Relaxed surfaces of SrTeO4 (Pbcn)

Miller indices refer to the conventional cell with roughly a = 5.6 Å, b = 13.2 Å, c = 5.0 Å. A slab's termination, or an adsorbate's site, needn't be the most stable one. Unless it was free, the lattice is the bulk crystal's, which may come from another functional.

A (010) slab with H2O added as an adsorbate (H2O17Sr4Te4), relaxed in r2SCAN with the first 15 atoms held:
27
Lattice="5.0296 0 0 0 5.6003 0 0 0 26.3597" pbc="T T F"
O 0.637 1.546 6.482
O 1.877 4.055 6.482
Sr 3.772 0 6.663
Te 1.257 2.8 7.672
O 2.88 1.748 8.085
O 4.665 3.853 8.085
O 0.36 1.761 9.196
O 2.155 3.839 9.196
Te 3.772 2.8 9.567
Sr 1.257 0 10.826
O 3.179 1.594 10.837
O 4.365 4.006 10.837
O 0.665 1.206 13.023
Sr 3.772 2.8 13.034
O 1.85 4.395 13.023
Te 1.255 5.598 14.293
O 4.658 4.559 14.625
O 2.868 1.042 14.695
O 0.354 1.022 15.795
O 2.141 4.521 15.751
Te 3.773 5.54 16.161
Sr 1.316 2.769 17.282
O 4.374 4.267 17.339
O 3.129 1.132 17.421
H 4.261 1.324 18.583
O 0.039 1.553 19.132
H 0.326 0.715 19.501
